Relaxed structures from a DFT study of ScI adsorbed on Al/Sc-terminated Al3Sc(111) precovered with 13.8 Al per nm²

They can include metastable forms and reference structures, such as a clean host or a free molecule. Learned potentials proposed many of the starting structures, and made any amorphous part.

A slab (Al64ISc17), relaxed in rev-vdW-DF2 with the first 32 atoms held:
82
Lattice="11.5808 0 0 -5.7904 10.0292 0 0 0 27.5" pbc="T T F"
Sc 0 0 6
Al 2.895 0 6
Sc 5.79 0 6
Al 8.686 0 6
Al -1.448 2.507 6
Al 1.448 2.507 6
Al 4.343 2.507 6
Al 7.238 2.507 6
Sc -2.895 5.015 6
Al 0 5.015 6
Sc 2.895 5.015 6
Al 5.79 5.015 6
Al -4.343 7.522 6
Al -1.448 7.522 6
Al 1.448 7.522 6
Al 4.343 7.522 6
Al 1.448 0.836 8.364
Al 4.343 0.836 8.364
Al 7.238 0.836 8.364
Al 10.133 0.836 8.364
Sc 0 3.343 8.364
Al 2.895 3.343 8.364
Sc 5.79 3.343 8.364
Al 8.686 3.343 8.364
Al -1.448 5.85 8.364
Al 1.448 5.85 8.364
Al 4.343 5.85 8.364
Al 7.238 5.85 8.364
Sc -2.895 8.358 8.364
Al 0 8.358 8.364
Sc 2.895 8.358 8.364
Al 5.79 8.358 8.364
Al -0.003 1.68 10.743
Sc 2.89 1.675 10.743
Al 5.787 1.691 10.745
Sc 8.682 1.677 10.738
Al -1.447 4.178 10.721
Al 1.43 4.172 10.734
Al 4.341 4.18 10.729
Al 7.22 4.176 10.733
Al -2.901 6.711 10.74
Sc -0.007 6.688 10.735
Al 2.892 6.709 10.744
Al -4.342 9.194 10.747
Al -1.463 9.191 10.747
Al 1.449 9.196 10.741
Sc 5.784 6.69 10.783
Al 4.327 9.188 10.755
Sc -2.894 5.02 13.026
Sc 2.873 5.018 13.036
Sc 5.782 0.022 13.069
Sc 11.57 0.002 13.082
Al 2.891 0.011 13.179
Al 8.676 0.014 13.175
Al -1.449 2.513 13.167
Al 1.436 2.51 13.19
Al 4.346 2.524 13.177
Al 7.217 2.531 13.188
Al -0.006 5.013 13.159
Al 5.783 4.983 13.209
Al -4.329 7.54 13.216
Al -1.453 7.536 13.187
Al 1.435 7.532 13.168
Al 4.314 7.538 13.23
Al 1.47 0.863 15.547
Al 10.091 0.873 15.538
Al 7.218 0.979 15.536
Al 2.86 3.312 15.513
Al 8.695 3.314 15.494
Al 4.212 5.832 15.477
Al 7.371 5.822 15.472
Al -1.393 5.877 15.503
Al 1.379 5.853 15.516
Al -0.015 8.337 15.535
Al 4.368 0.954 15.559
Al 5.767 8.368 15.612
Al 0.025 3.314 15.689
Al -2.823 8.395 15.721
Al 2.855 8.417 15.693
Al 5.828 3.465 16.144
Sc 5.801 6.31 17.656
I 5.799 4.036 19.231

A slab (Al64ISc17), relaxed in rev-vdW-DF2 with the first 32 atoms held:
82
Lattice="11.5808 0 0 -5.7904 10.0292 0 0 0 27.5" pbc="T T F"
Sc 0 0 6
Al 2.895 0 6
Sc 5.79 0 6
Al 8.686 0 6
Al -1.448 2.507 6
Al 1.448 2.507 6
Al 4.343 2.507 6
Al 7.238 2.507 6
Sc -2.895 5.015 6
Al 0 5.015 6
Sc 2.895 5.015 6
Al 5.79 5.015 6
Al -4.343 7.522 6
Al -1.448 7.522 6
Al 1.448 7.522 6
Al 4.343 7.522 6
Al 1.448 0.836 8.364
Al 4.343 0.836 8.364
Al 7.238 0.836 8.364
Al 10.133 0.836 8.364
Sc 0 3.343 8.364
Al 2.895 3.343 8.364
Sc 5.79 3.343 8.364
Al 8.686 3.343 8.364
Al -1.448 5.85 8.364
Al 1.448 5.85 8.364
Al 4.343 5.85 8.364
Al 7.238 5.85 8.364
Sc -2.895 8.358 8.364
Al 0 8.358 8.364
Sc 2.895 8.358 8.364
Al 5.79 8.358 8.364
Al -0.003 1.692 10.743
Sc 2.892 1.677 10.736
Al 5.786 1.686 10.737
Sc 8.68 1.675 10.74
Al -1.447 4.179 10.737
Al 1.428 4.174 10.743
Al 4.34 4.18 10.724
Al 7.222 4.175 10.736
Al -2.898 6.705 10.746
Al 2.89 6.706 10.743
Sc 5.784 6.687 10.735
Al -4.34 9.192 10.736
Al -1.465 9.186 10.747
Al 1.447 9.193 10.738
Al 4.324 9.187 10.743
Sc -0.006 6.689 10.792
Sc 2.892 5.017 13.041
Sc 5.779 0.013 13.055
Sc 11.57 0.008 13.052
Sc 8.667 5.017 13.05
Al 2.885 0.005 13.171
Al 8.68 0.004 13.172
Al 1.434 2.514 13.189
Al 4.34 2.513 13.165
Al 7.226 2.513 13.186
Al 10.129 2.512 13.173
Al -0.007 4.992 13.226
Al 5.784 5.014 13.163
Al -1.48 7.541 13.237
Al 1.464 7.54 13.226
Al 4.333 7.53 13.187
Al 7.229 7.529 13.17
Al 1.464 0.884 15.52
Al 4.306 0.883 15.524
Al 7.261 0.881 15.528
Al 10.116 0.858 15.543
Al 2.909 3.292 15.508
Al 8.653 3.301 15.526
Al -1.549 5.821 15.523
Al 1.555 5.8 15.532
Al 4.397 5.869 15.507
Al 7.176 5.857 15.521
Al 5.769 8.323 15.52
Al -0.018 8.448 15.54
Al 5.819 3.325 15.696
Al -2.903 8.367 15.731
Al 0.041 3.349 15.771
Al 2.933 8.338 15.753
Sc 0 6.645 17.704
I -0.177 6.538 20.379

A slab (Al64ISc17), relaxed in rev-vdW-DF2 with the first 32 atoms held:
82
Lattice="11.5808 0 0 -5.7904 10.0292 0 0 0 27.5" pbc="T T F"
Sc 0 0 6
Al 2.895 0 6
Sc 5.79 0 6
Al 8.686 0 6
Al -1.448 2.507 6
Al 1.448 2.507 6
Al 4.343 2.507 6
Al 7.238 2.507 6
Sc -2.895 5.015 6
Al 0 5.015 6
Sc 2.895 5.015 6
Al 5.79 5.015 6
Al -4.343 7.522 6
Al -1.448 7.522 6
Al 1.448 7.522 6
Al 4.343 7.522 6
Al 1.448 0.836 8.364
Al 4.343 0.836 8.364
Al 7.238 0.836 8.364
Al 10.133 0.836 8.364
Sc 0 3.343 8.364
Al 2.895 3.343 8.364
Sc 5.79 3.343 8.364
Al 8.686 3.343 8.364
Al -1.448 5.85 8.364
Al 1.448 5.85 8.364
Al 4.343 5.85 8.364
Al 7.238 5.85 8.364
Sc -2.895 8.358 8.364
Al 0 8.358 8.364
Sc 2.895 8.358 8.364
Al 5.79 8.358 8.364
Al 0 1.688 10.749
Sc 2.892 1.676 10.739
Al 5.785 1.691 10.732
Sc 8.681 1.674 10.74
Al -1.443 4.176 10.733
Al 4.334 4.184 10.732
Al 7.219 4.174 10.732
Al -2.896 6.702 10.735
Sc 5.785 6.687 10.739
Al -4.34 9.192 10.739
Al -1.462 9.187 10.735
Al 1.452 9.191 10.733
Al 4.329 9.186 10.749
Al 1.431 4.172 10.754
Sc -0.005 6.689 10.782
Al 2.892 6.704 10.754
Sc 5.783 0.018 13.034
Sc 8.666 5.012 13.034
Sc 0.001 0 13.066
Sc 2.879 5.024 13.077
Al 8.686 0.005 13.172
Al 1.444 2.505 13.194
Al 4.337 2.513 13.17
Al 7.224 2.516 13.178
Al 10.129 2.504 13.172
Al -0.006 4.995 13.218
Al 5.782 5.017 13.17
Al -4.332 7.529 13.182
Al -1.488 7.545 13.212
Al 1.462 7.537 13.218
Al 4.343 7.526 13.194
Al -2.896 10.016 13.182
Al 1.525 0.786 15.543
Al 4.319 0.876 15.509
Al 7.261 0.892 15.515
Al 2.899 3.294 15.529
Al 8.648 3.295 15.515
Al -1.546 5.778 15.464
Al 4.387 5.872 15.529
Al 7.191 5.852 15.509
Al 5.872 8.315 15.543
Al 0.013 8.479 15.464
Al 10.118 0.845 15.555
Al 1.471 5.837 15.635
Al 0.075 3.253 15.701
Al 5.807 3.333 15.695
Al 3.011 8.338 15.701
Al -2.799 8.302 16.147
Sc -0.335 6.88 17.655
I -2.305 8.018 19.229

A slab (Al64ISc17), relaxed in rev-vdW-DF2 with the first 32 atoms held:
82
Lattice="11.5808 0 0 -5.7904 10.0292 0 0 0 27.5" pbc="T T F"
Sc 0 0 6
Al 2.895 0 6
Sc 5.79 0 6
Al 8.686 0 6
Al -1.448 2.507 6
Al 1.448 2.507 6
Al 4.343 2.507 6
Al 7.238 2.507 6
Sc -2.895 5.015 6
Al 0 5.015 6
Sc 2.895 5.015 6
Al 5.79 5.015 6
Al -4.343 7.522 6
Al -1.448 7.522 6
Al 1.448 7.522 6
Al 4.343 7.522 6
Al 1.448 0.836 8.364
Al 4.343 0.836 8.364
Al 7.238 0.836 8.364
Al 10.133 0.836 8.364
Sc 0 3.343 8.364
Al 2.895 3.343 8.364
Sc 5.79 3.343 8.364
Al 8.686 3.343 8.364
Al -1.448 5.85 8.364
Al 1.448 5.85 8.364
Al 4.343 5.85 8.364
Al 7.238 5.85 8.364
Sc -2.895 8.358 8.364
Al 0 8.358 8.364
Sc 2.895 8.358 8.364
Al 5.79 8.358 8.364
Al -0.007 1.688 10.733
Sc 2.889 1.672 10.738
Al -1.449 4.18 10.729
Al 1.429 4.172 10.745
Al 4.341 4.177 10.741
Al 7.217 4.17 10.744
Al -2.898 6.705 10.734
Sc -0.006 6.689 10.743
Al 2.889 6.7 10.748
Sc 5.786 6.691 10.735
Al -4.342 9.193 10.721
Al -1.457 9.192 10.744
Al 1.447 9.193 10.747
Al 4.319 9.186 10.74
Al 5.787 1.688 10.755
Sc 8.68 1.675 10.783
Sc 8.672 5.032 13.036
Sc 5.787 10.026 13.025
Sc 5.784 0.008 13.083
Sc 2.872 5.011 13.069
Al -1.423 2.529 13.208
Al 1.416 2.514 13.188
Al 4.326 2.508 13.175
Al 7.21 2.524 13.23
Al -0.013 5.003 13.178
Al 5.775 5.021 13.168
Al -4.344 7.528 13.158
Al -1.456 7.53 13.19
Al 1.436 7.52 13.179
Al 4.328 7.52 13.186
Al -2.901 10.028 13.167
Al 2.886 10.008 13.216
Al 10.225 0.736 15.468
Al 1.478 0.841 15.493
Al 4.29 0.852 15.538
Al 2.76 3.289 15.536
Al 8.635 3.464 15.476
Al -1.439 5.896 15.513
Al 4.353 5.876 15.534
Al 7.201 5.907 15.516
Al -0.013 8.324 15.547
Al 5.795 8.298 15.503
Al 7.219 0.853 15.616
Al 1.358 5.77 15.559
Al 5.716 3.349 15.69
Al 2.899 8.278 15.721
Al -2.859 8.35 15.689
Al -0.087 3.251 16.152
Sc 9.027 1.853 17.654
I -0.581 2.996 19.225

A slab (Al64ISc17), relaxed in rev-vdW-DF2 with the first 32 atoms held:
82
Lattice="11.5808 0 0 -5.7904 10.0292 0 0 0 27.5" pbc="T T F"
Sc 0 0 6
Al 2.895 0 6
Sc 5.79 0 6
Al 8.686 0 6
Al -1.448 2.507 6
Al 1.448 2.507 6
Al 4.343 2.507 6
Al 7.238 2.507 6
Sc -2.895 5.015 6
Al 0 5.015 6
Sc 2.895 5.015 6
Al 5.79 5.015 6
Al -4.343 7.522 6
Al -1.448 7.522 6
Al 1.448 7.522 6
Al 4.343 7.522 6
Al 1.448 0.836 8.364
Al 4.343 0.836 8.364
Al 7.238 0.836 8.364
Al 10.133 0.836 8.364
Sc 0 3.343 8.364
Al 2.895 3.343 8.364
Sc 5.79 3.343 8.364
Al 8.686 3.343 8.364
Al -1.448 5.85 8.364
Al 1.448 5.85 8.364
Al 4.343 5.85 8.364
Al 7.238 5.85 8.364
Sc -2.895 8.358 8.364
Al 0 8.358 8.364
Sc 2.895 8.358 8.364
Al 5.79 8.358 8.364
Sc 2.892 1.679 10.732
Al 5.782 1.687 10.737
Al -1.435 4.172 10.734
Al 4.338 4.18 10.736
Al 7.221 4.169 10.736
Al -2.894 6.698 10.728
Al 2.888 6.702 10.748
Sc 5.795 6.689 10.736
Al -4.342 9.202 10.743
Al -1.466 9.188 10.743
Al 1.442 9.194 10.738
Al 4.328 9.191 10.742
Al -0.002 1.689 10.752
Sc 8.677 1.673 10.758
Al 1.434 4.176 10.752
Sc -0.007 6.688 10.763
Sc 8.684 5.007 13.02
Sc 5.759 0.024 13.059
Sc 2.883 5.036 13.086
Al 4.402 7.469 13.104
Sc 5.755 10.025 13.085
Al 2.87 0.028 13.163
Al 8.647 0.055 13.179
Al -1.431 2.537 13.18
Al 1.43 2.523 13.185
Al 4.327 2.521 13.167
Al 7.226 2.507 13.222
Al -0.008 5.036 13.219
Al 5.807 4.984 13.164
Al -4.309 7.521 13.178
Al -1.474 7.531 13.202
Al 1.426 7.545 13.219
Al 3.291 8.376 15.319
Al 1.476 0.907 15.529
Al 4.274 0.855 15.521
Al 2.921 3.337 15.522
Al 8.671 3.278 15.529
Al -1.456 5.849 15.55
Al 4.47 5.793 15.527
Al 7.252 5.781 15.515
Al -0.163 8.387 15.514
Al 10.208 0.98 15.57
Al 5.964 8.268 15.554
Al 7.287 0.685 15.707
Al 5.871 3.216 15.708
Al 0.109 3.449 15.697
Al 1.523 6.026 15.707
Al -2.887 8.328 15.734
Sc 1.688 8.327 17.623
I 0.378 8.344 19.956
